Relaxed crystal structures

BaCa(O2)2 (C2/m), relaxed in r2SCAN+rVV10:
{"group": "C2/m", "cell": {"a": 7.772, "b": 3.462, "c": 7.619, "beta": 124.7}, "sites": [["Ba", "2a", 0, 0, 0], ["Ca", "2d", 0, 0.5, 0.5], ["O", "4i", 0.8309, 0, 0.2147], ["O", "4i", 0.7382, 0, 0.3401]]}

BaCaCl8 (P2/m), relaxed in r2SCAN+rVV10:
{"group": "P2/m", "cell": {"a": 8.318, "b": 4.599, "c": 7.481, "beta": 85.9}, "sites": [["Ba", "1a", 0, 0, 0], ["Ca", "1e", 0.5, 0.5, 0], ["Cl", "2m", 0.6402, 0, 0.1594], ["Cl", "2n", 0.1798, 0.5, 0.1596], ["Cl", "2m", 0.8981, 0, 0.4317], ["Cl", "2n", 0.4052, 0.5, 0.4216]]}

BaCaF8 (P2/m), relaxed in r2SCAN+rVV10:
{"group": "P2/m", "cell": {"a": 6.923, "b": 3.934, "c": 6.192, "beta": 94.93}, "sites": [["Ba", "1a", 0, 0, 0], ["Ca", "1e", 0.5, 0.5, 0], ["F", "2m", 0.6517, 0, 0.1509], ["F", "2n", 0.2067, 0.5, 0.1339], ["F", "2m", 0.9059, 0, 0.4319], ["F", "2n", 0.4208, 0.5, 0.4149]]}

BaCaF6 (P2/m), relaxed in r2SCAN+rVV10:
{"group": "P2/m", "cell": {"a": 4.189, "b": 4.337, "c": 6.114, "beta": 88.51}, "sites": [["Ba", "1a", 0, 0, 0], ["Ca", "1h", 0.5, 0.5, 0.5], ["F", "2n", -0.0025, 0.5, 0.2963], ["F", "2m", 0.4768, 0, 0.2876], ["F", "2n", 0.6409, 0.5, 0.0865]]}

BaCaCl8 (P-1), relaxed in r2SCAN+rVV10:
{"group": "P-1", "cell": {"a": 4.763, "b": 8.1, "c": 7.399, "alpha": 89.31, "beta": 87.42, "gamma": 87.55}, "sites": [["Ba", "1a", 0, 0, 0], ["Ca", "1e", 0.5, 0.5, 0], ["Cl", "2i", 0.9756, 0.3507, 0.1592], ["Cl", "2i", 0.497, 0.8067, 0.1611], ["Cl", "2i", 0.8536, 0.9432, 0.4289], ["Cl", "2i", 0.3502, 0.4562, 0.4206]]}

CaICl3 (Cm), relaxed in r2SCAN+rVV10:
{"group": "Cm", "cell": {"a": 7.176, "b": 4.204, "c": 10.225, "beta": 92.7}, "sites": [["Ca", "2a", 0, 0, 0], ["Cl", "2a", 0.6742, 0, 0.1356], ["Cl", "2a", 0.3271, 0, 0.8746], ["I", "2a", 0.8779, 0, 0.4122], ["Cl", "2a", 0.0477, 0, 0.6136]]}

BaCaCl8 (C2/m), relaxed in r2SCAN+rVV10:
{"group": "C2/m", "cell": {"a": 18.448, "b": 4.455, "c": 8.113, "beta": 118.84}, "sites": [["Ba", "2a", 0, 0, 0], ["Ca", "2d", 0, 0.5, 0.5], ["Cl", "4i", 0.0784, 0, 0.4454], ["Cl", "4i", 0.5813, 0, 0.8871], ["Cl", "4i", 0.1962, 0, 0.3076], ["Cl", "4i", 0.7292, 0, 0.8116]]}

BaCaCl8 (P-1), relaxed in r2SCAN+rVV10:
{"group": "P-1", "cell": {"a": 4.769, "b": 8.118, "c": 8.757, "alpha": 116.15, "beta": 72.89, "gamma": 87.9}, "sites": [["Ba", "1a", 0, 0, 0], ["Ca", "1e", 0.5, 0.5, 0], ["Cl", "2i", 0.8983, 0.4319, 0.1613], ["Cl", "2i", 0.4157, 0.8841, 0.1573], ["Cl", "2i", 0.6344, 0.1669, 0.4323], ["Cl", "2i", 0.1437, 0.659, 0.4146]]}
